Relaxed structures: Pm-3m RbCaF3(110) on P3121 B2O3(10-11)

3 cells of RbCaF3(110) on 2 of B2O3(10-11), with [001] along [1-210]; the film is strained by −2.6% and −4.3% in the plane and +3.2% along its normal. The learned potential PET-MAD placed the film on the substrate, for up to three pairs of terminations. DFT then relaxed up to 6 Å on each side of the interface, with the rest of the substrate held and the rest of the film rigid, and the same atoms of each slab alone.

The strained slab of Pm-3m RbCaF3(110) alone (18 Ca, 54 F and 18 Rb atoms), relaxed in r2SCAN+rVV10:
90
Lattice="4.3238 0 0 0 18.0125 0 0 0 32" pbc="T T F"
F 2.112 1.722 6.896
F 2.113 7.725 6.898
F 2.115 13.732 6.895
F 4.273 3.98 7.737
F 4.275 9.984 7.735
F 4.274 15.989 7.737
Ca 2.111 3.609 7.887
Ca 2.113 9.613 7.887
Ca 2.112 15.618 7.887
Rb 4.274 0.748 8.095
Rb 4.274 6.752 8.096
Rb 4.276 12.756 8.092
F 2.112 5.273 9.421
F 2.113 11.279 9.419
F 2.112 17.283 9.42
F 2.109 2.422 9.735
F 2.11 8.427 9.737
F 2.107 14.43 9.736
Ca 2.109 0.697 11.13
Ca 2.11 6.701 11.13
Ca 2.11 12.705 11.13
F 4.271 0.679 11.168
Rb 4.27 3.719 11.226
F 4.272 6.684 11.167
Rb 4.273 9.723 11.229
F 4.271 12.688 11.169
Rb 4.271 15.727 11.228
F 2.108 2.191 12.763
F 2.108 5.193 12.763
F 2.108 8.195 12.763
F 2.108 11.198 12.763
F 2.108 14.2 12.763
F 2.108 17.202 12.763
Rb 4.269 0.69 14.383
Ca 2.108 3.692 14.383
F 4.269 3.692 14.383
Rb 4.269 6.694 14.383
Ca 2.108 9.697 14.383
F 4.269 9.697 14.383
Rb 4.269 12.699 14.383
Ca 2.108 15.701 14.383
F 4.269 15.701 14.383
F 2.108 2.191 16.003
F 2.108 5.193 16.003
F 2.108 8.195 16.003
F 2.108 11.198 16.003
F 2.108 14.2 16.003
F 2.108 17.202 16.003
Ca 2.108 0.69 17.623
F 4.269 0.69 17.623
Rb 4.269 3.692 17.623
Ca 2.108 6.694 17.623
F 4.269 6.694 17.623
Rb 4.269 9.697 17.623
Ca 2.108 12.699 17.623
F 4.269 12.699 17.623
Rb 4.269 15.701 17.623
F 2.108 2.191 19.243
F 2.108 5.193 19.243
F 2.108 8.195 19.243
F 2.108 11.198 19.243
F 2.108 14.2 19.243
F 2.108 17.202 19.243
Rb 4.271 0.716 20.796
F 4.272 3.678 20.847
Rb 4.271 6.72 20.796
F 4.272 9.683 20.847
Rb 4.271 12.724 20.796
F 4.272 15.687 20.847
Ca 2.111 3.698 20.875
Ca 2.111 9.702 20.875
Ca 2.111 15.707 20.875
F 2.106 5.416 22.289
F 2.106 11.42 22.289
F 2.106 17.424 22.289
F 2.107 2.272 22.592
F 2.107 8.277 22.592
F 2.107 14.281 22.592
Rb 4.27 3.749 23.916
Rb 4.27 9.753 23.916
Rb 4.27 15.757 23.916
Ca 2.113 0.61 24.126
Ca 2.113 6.614 24.126
Ca 2.113 12.618 24.126
F 4.273 1.003 24.315
F 4.273 7.007 24.315
F 4.273 13.011 24.315
F 2.107 4.732 25.144
F 2.107 10.737 25.144
F 2.107 16.741 25.144
